Relaxed crystal structures

AgMn(SeO4)2 (P-1), relaxed in HSE06:
{"group": "P-1", "cell": {"a": 4.881, "b": 5.036, "c": 7.617, "alpha": 92.72, "beta": 91.26, "gamma": 112.21}, "sites": [["Ag", "1a", 0, 0, 0], ["Mn", "1b", 0, 0, 0.5], ["Se", "2i", 0.3556, 0.6491, 0.2859], ["O", "2i", 0.2316, 0.7761, 0.4576], ["O", "2i", 0.2347, 0.3009, 0.2951], ["O", "2i", 0.2764, 0.223, 0.6859], ["O", "2i", 0.2793, 0.7412, 0.098]]}

MnGa(AsO4)2 (C2), relaxed in HSE06:
{"group": "C2", "cell": {"a": 6.221, "b": 7.817, "c": 7.599, "beta": 92.64}, "sites": [["Mn", "2a", 0, 0.18, 0], ["Ga", "2b", 0, 0.7857, 0.5], ["As", "4c", 0.344, -0.0156, 0.7409], ["O", "4c", 0.1603, 0.0099, 0.8928], ["O", "4c", 0.2327, 0.9258, 0.5442], ["O", "4c", 0.4835, 0.164, 0.7052], ["O", "4c", 0.5175, 0.8328, 0.8147]]}

MnAl(AsO4)2 (C2), relaxed in HSE06:
{"group": "C2", "cell": {"a": 6.312, "b": 7.801, "c": 7.597, "beta": 92.49}, "sites": [["Mn", "2a", 0, 0.183, 0], ["Al", "2b", 0, 0.7829, 0.5], ["As", "4c", 0.3364, -0.0169, 0.7389], ["O", "4c", 0.1614, 0.0132, 0.8949], ["O", "4c", 0.2194, 0.9136, 0.5501], ["O", "4c", 0.4688, 0.1614, 0.6911], ["O", "4c", 0.5125, 0.8356, 0.8138]]}

MnAl(AsO4)2 (P21212), relaxed in HSE06:
{"group": "P2_12_12", "cell": {"a": 7.581, "b": 6.441, "c": 7.823}, "sites": [["Mn", "2a", 0, 0, 0.9506], ["Al", "2b", 0, 0.5, 0.4511], ["As", "4c", 0.7333, 0.3318, 0.7356], ["O", "4c", 0.8929, 0.1628, 0.7837], ["O", "4c", 0.5451, 0.2133, 0.6814], ["O", "4c", 0.6915, 0.4907, 0.9017], ["O", "4c", 0.8084, 0.474, 0.5728]]}

MnGa(AsO4)2 (C2/c), relaxed in HSE06:
{"group": "C2/c", "cell": {"a": 6.742, "b": 7.453, "c": 15.35, "beta": 78.48}, "sites": [["Mn", "4a", 0, 0, 0.5], ["Ga", "4e", 0, 0.5381, 0.25], ["As", "8f", 0.2709, 0.7268, 0.3716], ["O", "8f", 0.0737, 0.7704, 0.455], ["O", "8f", 0.2018, 0.6817, 0.2748], ["O", "8f", 0.4117, 0.915, 0.3538], ["O", "8f", 0.4021, 0.5499, 0.3972]]}

MnBAs2O8 (C2), relaxed in HSE06:
{"group": "C2", "cell": {"a": 5.553, "b": 7.543, "c": 7.53, "beta": 94.38}, "sites": [["Mn", "2a", 0, 0.198, 0], ["B", "2b", 0, 0.7773, 0.5], ["As", "4c", 0.3283, -0.0108, 0.7157], ["O", "4c", 0.1119, 0.021, 0.8542], ["O", "4c", 0.2175, 0.8891, 0.5264], ["O", "4c", 0.4821, 0.1721, 0.6622], ["O", "4c", 0.5408, 0.8644, 0.8242]]}

MnGaVO4(AsO4) (P1), relaxed in HSE06:
{"group": "P1", "cell": {"a": 5.142, "b": 5.073, "c": 7.858, "alpha": 90.1, "beta": 91.68, "gamma": 102.84}, "sites": [["Mn", "1a", 0.82, 0.18, 0], ["Ga", "1a", 0.2117, 0.7476, 0.5145], ["As", "1a", 0.3408, 0.2779, 0.7454], ["V", "1a", 0.6876, 0.6458, 0.2679], ["O", "1a", 0.1372, 0.1409, 0.8996], ["O", "1a", 0.2634, 0.1106, 0.5595], ["O", "1a", 0.3202, 0.5998, 0.7096], ["O", "1a", 0.6582, 0.272, 0.8009], ["O", "1a", 0.8475, 0.9142, 0.158], ["O", "1a", 0.8634, 0.616, 0.4497], ["O", "1a", 0.385, 0.6899, 0.3231], ["O", "1a", 0.6491, 0.3633, 0.1438]]}

MnGa(AsO4)2 (I-4), relaxed in HSE06:
{"group": "I-4", "cell": {"a": 7.76, "c": 13.03}, "sites": [["Mn", "2a", 0, 0, 0], ["Mn", "2c", 0, 0.5, 0.25], ["Ga", "2b", 0, 0, 0.5], ["Ga", "2d", 0, 0.5, 0.75], ["As", "8g", 0.2567, 0.2561, 0.1246], ["O", "8g", 0.2077, 0.0959, 0.0428], ["O", "8g", 0.299, 0.4443, 0.0662], ["O", "8g", 0.0897, 0.2889, 0.2047], ["O", "8g", 0.44, 0.1985, 0.1837]]}

Mn2GaAl(AsO4)4 (C2), relaxed in HSE06:
{"group": "C2", "cell": {"a": 6.266, "b": 7.808, "c": 15.196, "beta": 92.57}, "sites": [["Al", "2a", 0, 0.7821, 0], ["Ga", "2b", 0, 0.7891, 0.5], ["Mn", "4c", 0.0012, 0.1827, 0.2504], ["As", "4c", 0.3378, 0.9825, 0.1195], ["As", "4c", 0.3425, 0.9875, 0.6204], ["O", "4c", 0.1603, 0.0123, 0.197], ["O", "4c", 0.2213, 0.9126, 0.0249], ["O", "4c", 0.4705, 0.161, 0.0957], ["O", "4c", 0.5155, 0.8358, 0.1576], ["O", "4c", 0.1611, 0.0131, 0.6967], ["O", "4c", 0.2311, 0.9291, 0.5222], ["O", "4c", 0.4815, 0.167, 0.6025], ["O", "4c", 0.5146, 0.8351, 0.6567]]}

Mn2GaAl(AsO4)4 (C2), relaxed in r2SCANh:
{"group": "C2", "cell": {"a": 6.013, "b": 7.799, "c": 14.96, "beta": 93.12}, "sites": [["Al", "2a", 0, 0.7855, 0], ["Ga", "2b", 0, 0.7919, 0.5], ["Mn", "4c", 0.002, 0.1792, 0.2506], ["As", "4c", 0.3517, 0.9825, 0.1191], ["As", "4c", 0.3561, 0.9875, 0.6199], ["O", "4c", 0.1633, 0.0072, 0.1962], ["O", "4c", 0.2325, 0.9165, 0.0212], ["O", "4c", 0.4885, 0.1631, 0.0979], ["O", "4c", 0.5348, 0.834, 0.1578], ["O", "4c", 0.1642, 0.0085, 0.6959], ["O", "4c", 0.2411, 0.9329, 0.5189], ["O", "4c", 0.4996, 0.1688, 0.6044], ["O", "4c", 0.5337, 0.8335, 0.6567]]}

MnGe2O4(AsO4) (P1), relaxed in HSE06:
{"group": "P1", "cell": {"a": 5.09, "b": 4.948, "c": 7.635, "alpha": 91.85, "beta": 91.98, "gamma": 101.32}, "sites": [["Mn", "1a", 0.82, 0.18, 0], ["Ge", "1a", 0.2158, 0.7886, 0.4897], ["As", "1a", 0.3588, 0.3246, 0.7371], ["Ge", "1a", 0.6887, 0.648, 0.2539], ["O", "1a", 0.1455, 0.1783, 0.8792], ["O", "1a", 0.3114, 0.1481, 0.5381], ["O", "1a", 0.3158, 0.6471, 0.6857], ["O", "1a", 0.6744, 0.3509, 0.8076], ["O", "1a", 0.843, 0.8558, 0.0962], ["O", "1a", 0.8719, 0.707, 0.4581], ["O", "1a", 0.366, 0.696, 0.3053], ["O", "1a", 0.6561, 0.3078, 0.1824]]}

Mn2GaAl(AsO4)4 (C2), relaxed in HSE06:
{"group": "C2", "cell": {"a": 6.82, "b": 7.435, "c": 15.279, "beta": 78.35}, "sites": [["Ga", "2a", 0, 0.535, 0], ["Al", "2b", 0, 0.471, 0.5], ["Mn", "4c", -0.0002, 0, 0.25], ["As", "4c", 0.2684, 0.7238, 0.1222], ["As", "4c", 0.2657, 0.2803, 0.621], ["O", "4c", 0.0731, 0.7693, 0.2058], ["O", "4c", 0.1996, 0.6784, 0.0252], ["O", "4c", 0.4095, 0.9113, 0.104], ["O", "4c", 0.3969, 0.5456, 0.1479], ["O", "4c", 0.0752, 0.2303, 0.7059], ["O", "4c", 0.1874, 0.3361, 0.5279], ["O", "4c", 0.4071, 0.0956, 0.5967], ["O", "4c", 0.3973, 0.4552, 0.6479]]}

Mn2GaAl(AsO4)4 (P-1), relaxed in HSE06:
{"group": "P-1", "cell": {"a": 8.81, "b": 6.502, "c": 4.851, "alpha": 93.54, "beta": 89.78, "gamma": 90.15}, "sites": [["Mn", "1a", 0, 0, 0], ["Al", "1c", 0, 0.5, 0], ["Mn", "1h", 0.5, 0.5, 0.5], ["Ga", "1f", 0.5, 0, 0.5], ["As", "2i", 0.1781, 0.2733, 0.4628], ["As", "2i", 0.6821, 0.2305, 0.0337], ["O", "2i", 0.1174, 0.2886, 0.7913], ["O", "2i", 0.6213, 0.2223, 0.7055], ["O", "2i", 0.3725, 0.2574, 0.4186], ["O", "2i", 0.8766, 0.2496, 0.0778], ["O", "2i", 0.1199, 0.0493, 0.3083], ["O", "2i", 0.1236, 0.4749, 0.2956], ["O", "2i", 0.6301, 0.0209, 0.1905], ["O", "2i", 0.6206, 0.4503, 0.1919]]}

GaAl(AsO4)2 (P21/m), relaxed in HSE06:
{"group": "P2_1/m", "cell": {"a": 4.77, "b": 6.282, "c": 8.838, "beta": 90.05}, "sites": [["Ga", "2a", 0, 0, 0], ["Al", "2d", 0.5, 0, 0.5], ["As", "2e", 0.034, 0.25, 0.6763], ["As", "2e", 0.47, 0.25, 0.1835], ["O", "2e", 0.0913, 0.25, 0.8687], ["O", "2e", 0.4138, 0.25, 0.3761], ["O", "2e", 0.6989, 0.25, 0.6113], ["O", "2e", 0.8048, 0.25, 0.1181], ["O", "4f", 0.1971, 0.0312, 0.6185], ["O", "4f", 0.3146, 0.0279, 0.1253]]}
